Relaxed surfaces of ZrSc2N3 (I4/mmm)

Miller indices refer to the conventional cell with roughly a = 3.2 Å, c = 13.6 Å. A slab's termination, or an adsorbate's site, needn't be the most stable one. Unless it was free, the lattice is the bulk crystal's, which may come from another functional.

A (001) slab with H added as an adsorbate (HN24Sc16Zr8), relaxed in r2SCAN with the first 24 atoms held:
49
Lattice="6.4067 0 0 0 6.4067 0 0 0 26.3591" pbc="T T F"
Sc 0 0 6.321
Sc 3.203 0 6.321
N 1.602 1.602 6.307
N 4.805 1.602 6.307
Sc 0 3.203 6.321
Sc 3.203 3.203 6.321
N 1.602 4.805 6.307
N 4.805 4.805 6.307
N 0 0 8.513
N 3.203 0 8.513
N 0 3.203 8.513
N 3.203 3.203 8.513
Zr 1.602 1.602 8.557
Zr 4.805 1.602 8.557
Zr 1.602 4.805 8.557
Zr 4.805 4.805 8.557
Sc 0 0 10.841
Sc 3.203 0 10.841
N 1.602 1.602 10.799
N 4.805 1.602 10.799
Sc 0 3.203 10.841
Sc 3.203 3.203 10.841
N 1.602 4.805 10.799
N 4.805 4.805 10.799
Sc 1.602 1.602 13.007
Sc 4.805 1.602 13.013
Sc 1.602 4.805 13.013
Sc 4.805 4.805 13.021
N 3.206 3.206 13.07
N 6.404 3.206 13.07
N 3.206 6.404 13.07
N 6.404 6.404 13.07
Zr 0.014 0.014 15.326
Zr 3.189 0.014 15.326
N 1.602 1.602 15.302
Zr 0.014 3.189 15.326
Zr 3.189 3.189 15.326
N 4.805 4.805 15.346
N 4.805 1.602 15.366
N 1.602 4.805 15.366
N 3.221 3.221 17.511
N 6.389 3.221 17.511
N 3.221 6.389 17.511
N 6.389 6.389 17.511
Sc 4.805 1.602 17.587
Sc 1.602 4.805 17.587
Sc 4.805 4.805 17.552
Sc 1.602 1.602 17.818
H 1.602 1.602 19.689

A (001) slab with H added as an adsorbate (HN24Sc16Zr8), relaxed in r2SCAN with the first 24 atoms held:
49
Lattice="6.4067 0 0 0 6.4067 0 0 0 26.3591" pbc="T T F"
Sc 0 0 6.321
Sc 3.203 0 6.321
N 1.602 1.602 6.307
N 4.805 1.602 6.307
Sc 0 3.203 6.321
Sc 3.203 3.203 6.321
N 1.602 4.805 6.307
N 4.805 4.805 6.307
N 0 0 8.513
N 3.203 0 8.513
N 0 3.203 8.513
N 3.203 3.203 8.513
Zr 1.602 1.602 8.557
Zr 4.805 1.602 8.557
Zr 1.602 4.805 8.557
Zr 4.805 4.805 8.557
Sc 0 0 10.841
Sc 3.203 0 10.841
N 1.602 1.602 10.799
N 4.805 1.602 10.799
Sc 0 3.203 10.841
Sc 3.203 3.203 10.841
N 1.602 4.805 10.799
N 4.805 4.805 10.799
Sc 1.602 1.604 13.005
Sc 4.805 1.605 13.017
Sc 1.602 4.802 13.005
Sc 4.805 4.801 13.017
N 3.207 0 13.061
N 6.403 0 13.061
N 0.003 3.203 13.083
N 3.2 3.203 13.083
Zr 0.019 0 15.312
Zr 3.184 0 15.312
N 4.805 1.616 15.341
Zr 0.022 3.203 15.34
Zr 3.182 3.203 15.34
N 4.805 4.791 15.341
N 1.602 1.599 15.364
N 1.602 4.808 15.364
N 3.298 0 17.442
N 6.312 0 17.442
Sc 4.805 1.591 17.536
Sc 4.805 4.816 17.536
N 0.013 3.203 17.56
N 3.19 3.203 17.56
Sc 1.602 1.531 17.726
Sc 1.602 4.875 17.726
H 1.602 0 19.219
